Relaxed surfaces of BiNaHf2O6 (R3)

Miller indices refer to the conventional cell with roughly a = 5.7 Å, c = 14.2 Å. A slab's termination, or an adsorbate's site, needn't be the most stable one. Unless it was free, the lattice is the bulk crystal's, which may come from another functional.

A (01-12) slab (3 Bi, 6 Hf, 3 Na and 18 O atoms), relaxed in r2SCAN with the first 10 atoms held:
30
Lattice="5.6988 0 0 0 5.7917 0 0 0 25.4442" pbc="T T F"
O 5.261 2.482 11.564
O 3.323 5.509 11.562
Na 2.849 2.974 11.764
Bi 0 0.231 11.87
O 1.544 1.393 13.141
O 1.221 4.373 13.208
Hf 2.849 5.664 13.621
Hf 0 2.83 13.664
O 4.592 0.963 13.765
O 4.005 3.907 13.883
O 0.586 2.424 7.591
O 2.279 5.216 7.602
Bi 2.586 3.101 7.694
Na 0.055 0.084 7.778
O 3.992 1.461 9.129
O 4.526 4.35 9.214
Hf 5.642 2.715 9.48
Hf 2.856 5.631 9.502
O 1.831 3.642 9.726
O 1.084 0.826 10.008
Na 5.647 0.03 15.666
O 0.462 2.634 15.689
O 2.374 5.497 15.696
Bi 3.034 3.118 15.9
O 4.366 4.276 17.26
O 4.11 1.487 17.414
Hf 0.131 2.726 17.582
Hf 2.734 5.748 17.588
O 1.679 3.991 17.909
O 1.242 1.135 18.093

A (01-12) slab (3 Bi, 6 Hf, 3 Na and 18 O atoms), relaxed in r2SCAN with the first 10 atoms held:
30
Lattice="5.6988 0 0 0 5.7917 0 0 0 25.9133" pbc="T T F"
O 4.071 1.385 11.628
O 4.394 4.197 11.562
Hf 0 2.676 12.041
Hf 2.849 5.633 12.084
O 1.743 3.766 12.186
O 1.155 0.919 12.303
O 5.261 2.482 14.046
O 3.323 5.509 14.044
Na 2.849 2.974 14.246
Bi 0 0.231 14.352
O 1.205 1.026 7.589
O 1.661 3.884 7.905
Hf 0.113 2.613 8.16
Hf 2.702 5.657 8.165
O 4.054 1.42 8.358
O 4.358 4.191 8.45
Bi 3.041 3.008 9.865
O 0.458 2.415 10.046
Na 5.58 5.718 10.032
O 2.339 5.505 10.056
O 1.538 1.406 15.72
O 1.178 4.422 15.742
Hf 2.866 5.708 16.026
Hf 5.69 2.845 16.06
O 4.557 0.997 16.383
O 3.864 3.776 16.481
Na 0.32 0.386 18.016
O 0.756 2.795 18.009
O 2.426 5.404 18.124
Bi 2.734 3.383 18.312

A (02-21) slab (10 Bi, 20 Hf, 10 Na and 60 O atoms), relaxed in r2SCAN with the first 36 atoms held:
100
Lattice="10.0846 0 0 3.2204 10.9332 0 0 0 27.1834" pbc="T T F"
O 4.544 3.398 11.463
O 6.154 8.865 11.463
Hf 3.039 2.075 11.716
Hf 4.649 7.542 11.716
O 1.141 1.024 11.845
O 2.752 6.491 11.845
Na 6.636 1.016 12.363
O 7.056 4.319 12.388
Na 8.246 6.482 12.363
O 8.667 9.786 12.388
O 1.767 3.604 12.593
O 3.377 9.07 12.593
Hf 9.726 0.106 12.919
Hf 11.336 5.572 12.919
O 8.896 2.048 13.087
O 10.506 7.514 13.087
O 3.586 1.421 13.547
O 5.196 6.887 13.547
Bi 5.096 4.44 13.611
Bi 6.706 9.906 13.611
O 9.586 4.884 13.894
O 11.196 10.35 13.894
Hf 8.081 3.561 14.148
Hf 9.691 9.027 14.148
O 6.184 2.509 14.277
O 7.794 7.976 14.277
O 0.404 0.338 14.82
Na 1.594 2.501 14.795
O 2.014 5.804 14.82
Na 3.204 7.968 14.795
O 6.809 5.089 15.024
O 8.419 10.555 15.024
Hf 4.684 1.591 15.351
Hf 6.294 7.057 15.351
O 3.853 3.533 15.518
O 5.464 8.999 15.518
O 4.435 7.714 7.29
O 2.74 1.955 7.487
O 8.574 6.999 7.665
Na 9.668 8.964 7.66
O 10.494 4.502 8.133
O 11.888 9.952 8.078
Bi 6.378 7.058 8.232
Hf 2.855 8.282 8.243
Hf 1.12 2.714 8.279
Bi 4.601 1.666 8.431
O 6.793 9.003 8.839
O 9.78 1.528 8.91
O 4.951 3.66 8.858
O 11.5 7.093 8.944
Hf 9.544 6.047 9.088
Hf 8.04 0.516 9.431
O 9.444 10.472 9.38
O 7.866 5.049 9.601
Na 3.226 5.007 9.937
O 1.926 2.978 10.049
O 3.615 8.492 10.017
Na 4.965 10.416 9.991
O 7.097 2.191 10.069
O 3.806 0.756 10.341
Hf 6.307 4.074 10.365
O 9.053 7.759 10.356
Hf 8.019 9.43 10.392
O 5.372 6.074 10.543
O 10.278 5.351 11.147
Bi 11.586 8.274 11.122
Bi 10.063 3.12 11.221
O 11.767 10.809 11.192
Bi 8.55 0.279 15.926
O 8.627 2.88 15.999
Bi 10.257 6.03 16.007
O 10.318 8.364 15.977
O 4.638 6.283 16.51
O 3.109 0.946 16.727
Hf 3.076 4.987 16.687
O 12.836 9.509 16.742
Hf 4.674 10.479 16.655
O 11.211 3.993 16.941
O 5.928 1.832 16.98
Na 6.194 4.163 17.064
O 7.379 7.242 17.071
Na 8.331 9.369 17.093
O 11.95 6.582 17.399
O 10.417 1.167 17.505
Hf 9.532 3.054 17.689
Hf 11.355 8.433 18.046
O 3.82 3.916 18.235
O 10.433 10.334 18.156
O 8.588 4.779 18.279
O 5.161 9.607 18.365
Hf 6.57 1.165 18.657
Bi 3.096 2.027 18.69
Hf 8.05 6.623 18.771
Bi 4.602 7.631 18.802
O 9.639 7.737 18.865
O 8.272 2.062 19.027
O 2.634 8.589 19.434
Na 12.968 10.865 19.356
O 4.82 1.293 19.576
O 6.448 7.045 19.814

A (11-23) slab (5 Bi, 10 Hf, 5 Na and 30 O atoms), relaxed in r2SCAN with the first 19 atoms held:
50
Lattice="5.7917 0 0 2.8037 9.4641 0 0 0 27.6709" pbc="T T F"
O 2.482 2.174 11.618
Bi 6.023 1.647 11.707
O 6.711 6.631 11.806
Hf 2.676 7.786 12.066
O 4.197 9.171 12.192
O 5.509 3.926 12.448
O 7.176 9.434 12.391
Na 2.974 4.266 12.834
Hf 2.83 0.877 13.327
O 0.963 1.833 13.894
O 2.482 7.321 14.064
Bi 6.023 6.795 14.152
O 3.907 2.314 14.252
Hf 5.664 3.469 14.511
O 7.185 4.854 14.638
O 4.373 5.117 14.837
O 5.509 9.073 14.894
Na 2.974 9.414 15.28
Hf 2.83 6.025 15.773
O 3.052 8.301 7.35
Hf 5.469 0.229 8.616
Bi 3.178 6.582 8.624
O 3.794 1.2 8.867
O 5.121 6.696 9.245
O 1.058 1.334 9.389
Hf 2.658 2.762 9.731
O 4.138 4.024 9.837
O 1.278 4.21 9.875
O 8.204 8.24 9.983
Na 5.692 8.597 10.41
Hf 5.517 5.241 10.745
O 3.89 6.264 11.734
Bi 3.266 2.338 16.459
O 5.433 2.974 16.545
O 6.78 6.949 16.467
O 3.877 7.485 16.703
Hf 5.648 8.575 16.966
O 4.361 0.546 17.133
O 1.586 0.833 17.307
O 2.888 4.804 17.418
Na 5.777 5.084 17.527
Hf 5.867 1.736 18.332
O 5.32 8.088 18.942
O 3.982 2.578 18.996
Bi 3.248 7.7 19.02
O 1.011 3.346 19.153
Hf 2.806 4.13 19.242
O 5.798 0.316 19.713
Na 3.433 0.46 19.941
O 3.325 5.767 20.145

A (01-15) slab (5 Bi, 10 Hf, 5 Na and 30 O atoms), relaxed in r2SCAN with the first 18 atoms held:
50
Lattice="5.6988 0 0 2.8494 9.5067 0 0 0 27.1413" pbc="T T F"
Bi 2.849 2.927 11.533
Hf 5.699 8.781 11.791
O 4.071 0.864 12.038
O 2.411 5.093 12.218
O 1.155 0.155 12.449
Na 5.699 5.452 12.609
Hf 5.699 1.855 12.963
O 4.394 3.435 13.179
O 6.172 7.831 13.509
O 1.743 2.779 13.559
Bi 2.849 8.164 14.007
Hf 2.849 4.511 14.265
O 4.071 6.1 14.512
O 5.261 0.823 14.692
O 6.854 5.391 14.923
Na 2.849 1.182 15.083
Hf 5.699 7.091 15.437
O 4.394 8.672 15.653
O 5.539 9.038 7.201
Na 2.689 4.651 7.872
O 1.495 2.671 8.122
Hf 2.744 1.14 8.264
O 3.414 6.781 8.55
O 4.504 1.889 8.665
Bi 5.401 7.438 8.753
Hf 5.712 3.446 9.377
O 6.838 5.137 9.485
O 2.277 0.054 9.848
O 3.983 4.374 9.959
Na 5.627 0.17 10.226
Hf 2.781 6.214 10.443
O 7.268 7.781 10.796
O 6.183 2.579 11.054
O 4.501 7.145 11.106
O 3.334 3.606 16.041
O 7.415 8.013 16.102
Bi 5.509 3.658 16.345
Hf 5.678 0.213 16.77
O 1.166 1.905 16.982
O 5.321 6.064 17.231
O 4.022 1.216 17.281
Na 2.903 6.338 17.317
Hf 2.787 2.642 18.118
O 3.513 8.707 18.361
O 4.565 3.739 18.533
O 1.758 4.486 18.487
Bi 5.502 8.87 18.941
Hf 5.741 5.286 18.99
O 2.415 1.402 19.573
O 5.513 6.905 20.016

A (10-10) slab (7 Bi, 14 Hf, 7 Na and 42 O atoms), relaxed in r2SCAN with the first 27 atoms held:
70
Lattice="5.6988 0 0 0 14.2991 0 0 0 25.7649" pbc="T T F"
O 1.155 8.992 10.859
Hf 2.849 0.756 11.291
O 0.473 4.226 11.329
Bi 2.849 4.823 11.291
Hf 2.849 7.981 11.291
Na 2.849 11.786 11.291
O 5.261 11.268 11.405
O 4.394 6.502 11.677
O 1.221 13.758 11.684
O 1.743 6.502 12.435
O 4.005 13.758 12.504
Na 0 2.254 12.936
Hf 0 5.523 12.936
Bi 0 9.59 12.936
Hf 0 12.747 12.936
O 3.323 8.992 12.974
O 2.411 1.736 13.05
O 4.071 4.226 13.33
O 1.544 11.268 13.322
O 1.155 4.226 14.149
O 4.592 11.268 14.08
Bi 2.849 0.057 14.581
Hf 2.849 3.215 14.581
Na 2.849 7.02 14.581
Hf 2.849 10.289 14.581
O 0.473 13.758 14.619
O 5.261 6.502 14.696
O 2.923 7.039 7.023
O 1.884 14.013 7.523
Bi 2.781 8.998 7.735
Na 2.81 1.885 7.97
O 5.136 1.775 8.149
Hf 2.791 5.468 8.198
O 0.788 8.901 8.239
O 4.588 11.423 8.266
O 1.516 4.014 8.361
Hf 2.967 12.593 8.383
O 4.435 4.73 8.932
Bi 0.285 0.073 9.025
O 1.695 11.422 9.226
Hf 5.66 3.186 9.576
Hf 0.02 10.31 9.562
Na 5.695 7.039 9.687
O 3.928 8.886 9.722
O 2.29 6.483 9.785
O 3.477 13.694 9.846
O 1.461 1.642 9.97
O 4.261 2.155 10.76
O 1.15 9.027 14.908
O 4.276 1.603 15.107
O 1.547 2.029 15.851
O 2.305 11.649 15.996
O 3.549 4.275 16.144
O 3.898 9.116 16.113
Hf 0.016 7.753 16.245
Na 0.039 11.054 16.187
Hf 0.055 0.565 16.431
O 1.765 6.704 16.616
Bi 0.311 3.766 16.764
O 4.515 13.375 16.995
Hf 2.993 5.533 17.491
O 4.652 6.61 17.643
O 0.811 9.204 17.569
Hf 2.831 12.594 17.566
O 1.595 14.124 17.565
O 5.177 2.056 17.683
Na 2.846 1.997 17.969
Bi 2.787 9.068 18.095
O 1.836 4.14 18.332
O 2.989 11.05 18.752
